Relaxed structures: Fm-3m CaF2(110) on P4/nmm SrTiN2(001)

3 cells of CaF2(110) on 4 of SrTiN2(001), with [001] along [110]; the film is strained by +1.0% and −4.7% in the plane and +2.3% along its normal. The learned potential PET-MAD placed the film on the substrate, for up to three pairs of terminations. DFT then relaxed up to 6 Å on each side of the interface, with the rest of the substrate held and the rest of the film rigid, and the same atoms of each slab alone.

The interface (30 Ca, 60 F, 48 N, 24 Sr and 24 Ti atoms), relaxed in r2SCAN+rVV10:
186
Lattice="3.877 3.877 0 -7.7541 7.7541 0 0 0 56" pbc="T T F"
Sr 0.007 1.942 7.444
Sr -3.87 5.819 7.444
Sr 0.007 5.819 7.444
Sr -3.87 9.696 7.444
N -1.935 3.877 7.601
N 1.942 3.877 7.601
N -5.812 7.754 7.601
N -1.935 7.754 7.601
Ti -1.937 3.88 9.416
Ti 1.94 3.88 9.416
Ti -5.814 7.757 9.416
Ti -1.937 7.757 9.416
N -0.002 0.002 10.076
N 1.935 1.941 10.078
N -3.879 3.879 10.076
N -0.002 3.879 10.076
N -1.942 5.818 10.078
N 1.935 5.818 10.078
N -3.879 7.756 10.076
N -1.942 9.695 10.078
Ti 0 1.94 10.734
Ti -3.877 5.817 10.734
Ti 0 5.817 10.734
Ti -3.877 9.694 10.734
N 0 1.938 12.562
N -3.877 5.816 12.562
N 0 5.816 12.562
N -3.877 9.693 12.562
Sr -1.938 3.877 12.668
Sr 1.938 3.877 12.668
Sr -5.816 7.754 12.668
Sr -1.938 7.754 12.668
Sr 0 1.938 15.158
Sr -3.877 5.816 15.158
Sr 0 5.816 15.158
Sr -3.877 9.693 15.158
N -1.938 3.877 15.265
N 1.938 3.877 15.265
N -5.816 7.754 15.265
N -1.938 7.754 15.265
Ti -1.938 3.877 17.093
Ti 1.938 3.877 17.093
Ti -5.816 7.754 17.093
Ti -1.938 7.754 17.093
N 0 0 17.759
N -1.939 1.939 17.759
N 1.938 1.939 17.759
N -3.877 3.877 17.759
N 0 3.877 17.759
N -5.816 5.816 17.759
N -1.938 5.816 17.759
N -3.877 7.754 17.759
Ti 0 1.938 18.426
Ti -3.877 5.816 18.426
Ti 0 5.816 18.426
Ti -3.877 9.693 18.426
N 0 1.938 20.254
N -3.877 5.816 20.254
N 0 5.816 20.254
N -3.877 9.693 20.254
Sr -1.938 3.877 20.361
Sr 1.938 3.877 20.361
Sr -5.816 7.754 20.361
Sr -1.938 7.754 20.361
Sr 0 1.938 22.85
Sr -3.877 5.816 22.85
Sr 0 5.816 22.85
Sr -3.877 9.693 22.85
N -1.938 3.877 22.957
N 1.938 3.877 22.957
N -5.816 7.754 22.957
N -1.938 7.754 22.957
Ti -1.94 3.869 24.778
Ti 1.954 3.892 24.799
Ti -5.824 7.753 24.779
Ti -1.942 7.751 24.76
N 1.942 1.952 25.398
N 0.015 3.881 25.396
N -1.934 5.803 25.362
N -0.004 7.732 25.448
N -3.891 7.759 25.362
N -1.962 9.688 25.451
N 0.006 0.02 25.594
N -1.917 1.945 25.587
Ti -3.869 5.823 26.048
Ti -0.033 5.798 26.121
Ti -3.896 9.658 26.124
Ti 0.054 1.994 26.164
N -3.835 5.854 27.822
N -0.166 5.803 27.935
Sr -1.875 7.816 27.941
N -3.891 9.523 27.94
N 0.131 2.077 28.006
Sr -2.04 3.822 28.012
Sr -5.875 7.653 28.017
Sr 2.109 4.045 28.112
Ca 0.68 2.65 30.424
F -1.488 3.453 30.402
F -1.663 8.051 30.378
F -6.258 8.238 30.403
F 0.866 4.915 30.626
Ca -3.97 8.458 30.648
F -4.81 10.61 30.598
Ca -1.281 5.744 30.661
F -3.489 6.246 30.803
Ca -4.579 5.146 32.446
F 0.11 2.082 32.454
Ca -2.154 2.368 32.537
F -0.469 6.722 32.488
Ca -7.346 7.577 32.54
F -2.999 9.263 32.48
F -2.281 4.706 32.567
F -5.011 7.449 32.569
F 2.095 4.052 32.78
Ca 1.111 3.082 34.536
F -1.165 3.346 34.501
F 0.756 5.396 34.528
Ca -1.474 5.675 34.517
F -3.747 5.978 34.477
F -1.762 7.965 34.474
Ca -4.05 8.251 34.517
F -6.379 8.562 34.503
F -4.327 10.481 34.528
F 0.168 2.139 36.463
Ca -2.116 2.439 36.463
F 2.063 4.032 36.463
F -2.416 4.724 36.463
Ca -4.701 5.024 36.463
F -0.522 6.617 36.463
F -5.001 7.308 36.463
Ca -7.285 7.609 36.463
F -3.107 9.202 36.463
Ca 1.115 3.085 38.426
F -1.168 3.386 38.426
F 0.815 5.37 38.426
Ca -1.47 5.67 38.426
F -3.753 5.971 38.426
F -1.77 7.955 38.426
Ca -4.055 8.255 38.426
F -6.338 8.555 38.426
F -4.355 10.539 38.426
F 0.168 2.139 40.389
Ca -2.116 2.439 40.388
F 2.063 4.032 40.389
F -2.416 4.724 40.389
Ca -4.701 5.024 40.388
F -0.522 6.617 40.389
F -5.001 7.308 40.389
Ca -7.285 7.609 40.388
F -3.107 9.202 40.389
Ca 1.115 3.085 42.351
F -1.168 3.386 42.352
F 0.815 5.37 42.352
Ca -1.47 5.67 42.351
F -3.753 5.971 42.352
F -1.77 7.955 42.352
Ca -4.055 8.255 42.351
F -6.338 8.555 42.352
F -4.355 10.539 42.352
F 0.171 2.141 44.321
Ca -2.116 2.439 44.29
F 2.062 4.032 44.322
F -2.414 4.725 44.321
Ca -4.7 5.024 44.29
F -0.522 6.616 44.322
F -4.999 7.31 44.321
Ca -7.285 7.608 44.29
F -3.107 9.201 44.322
F -1.163 3.389 46.252
F 0.81 5.363 46.254
F -3.748 5.973 46.252
F -1.774 7.948 46.254
F -6.333 8.558 46.252
F -4.359 10.532 46.254
Ca 1.115 3.083 46.366
Ca -1.47 5.668 46.366
Ca -4.055 8.252 46.366
Ca -2.115 2.437 48.065
Ca -4.699 5.022 48.065
Ca -7.284 7.607 48.065
F 0.116 2.084 48.263
F 2.119 4.086 48.273
F -2.469 4.669 48.263
F -0.465 6.67 48.273
F -5.053 7.253 48.263
F -3.05 9.255 48.273

The strained slab of Fm-3m CaF2(110) alone (30 Ca and 60 F atoms), relaxed in r2SCAN+rVV10:
90
Lattice="3.877 3.877 0 -7.7541 7.7541 0 0 0 32" pbc="T T F"
F -1.712 2.838 7.158
F 0.17 4.72 7.161
F -4.297 5.423 7.158
F -2.415 7.305 7.161
F -6.881 8.008 7.159
F -5 9.889 7.161
Ca 0.521 2.486 7.348
Ca -2.064 5.071 7.348
Ca -4.649 7.656 7.348
Ca 1.166 5.717 9.056
Ca -1.418 8.302 9.056
Ca -4.003 10.886 9.056
F -0.432 1.533 9.163
F 1.473 3.439 9.164
F -3.017 4.118 9.163
F -1.111 6.024 9.164
F -5.602 6.703 9.163
F -3.696 8.609 9.164
Ca 0.519 2.487 11.125
F -1.765 2.787 11.089
F 0.22 4.772 11.089
Ca -2.065 5.072 11.125
F -4.35 5.372 11.089
F -2.365 7.357 11.089
Ca -4.65 7.657 11.125
F -6.934 7.957 11.089
F -4.949 9.941 11.089
F -0.428 1.542 13.056
F 1.466 3.435 13.056
F -3.012 4.126 13.056
Ca 1.165 5.719 13.055
F -1.118 6.019 13.056
F -5.597 6.711 13.056
Ca -1.42 8.303 13.055
F -3.703 8.604 13.056
Ca -4.005 10.888 13.055
Ca 0.519 2.488 15.018
F -1.764 2.788 15.019
F 0.218 4.772 15.018
Ca -2.066 5.072 15.018
F -4.349 5.373 15.019
F -2.366 7.357 15.018
Ca -4.651 7.657 15.018
F -6.934 7.958 15.019
F -4.951 9.942 15.018
F -0.428 1.542 16.981
F 1.466 3.435 16.982
F -3.012 4.126 16.981
Ca 1.165 5.719 16.981
F -1.118 6.019 16.982
F -5.597 6.711 16.981
Ca -1.42 8.303 16.981
F -3.703 8.604 16.982
Ca -4.005 10.888 16.981
Ca 0.519 2.488 18.944
F -1.764 2.788 18.944
F 0.218 4.772 18.944
Ca -2.066 5.072 18.944
F -4.349 5.373 18.944
F -2.366 7.357 18.944
Ca -4.651 7.657 18.944
F -6.934 7.958 18.944
F -4.951 9.942 18.944
F -0.425 1.543 20.914
F 1.466 3.434 20.915
F -3.01 4.128 20.914
Ca 1.165 5.718 20.883
F -1.119 6.019 20.915
F -5.595 6.712 20.914
Ca -1.419 8.303 20.883
F -3.703 8.603 20.915
Ca -4.004 10.888 20.883
F -1.76 2.791 22.844
F 0.214 4.765 22.846
F -4.344 5.376 22.844
F -2.37 7.35 22.846
F -6.929 7.96 22.844
F -4.955 9.934 22.846
Ca 0.519 2.485 22.959
Ca -2.066 5.07 22.959
Ca -4.651 7.655 22.959
Ca 1.166 5.717 24.658
Ca -1.418 8.302 24.658
Ca -4.003 10.886 24.658
F -0.48 1.486 24.856
F 1.523 3.488 24.866
F -3.065 4.071 24.856
F -1.061 6.073 24.866
F -5.649 6.656 24.856
F -3.646 8.657 24.866
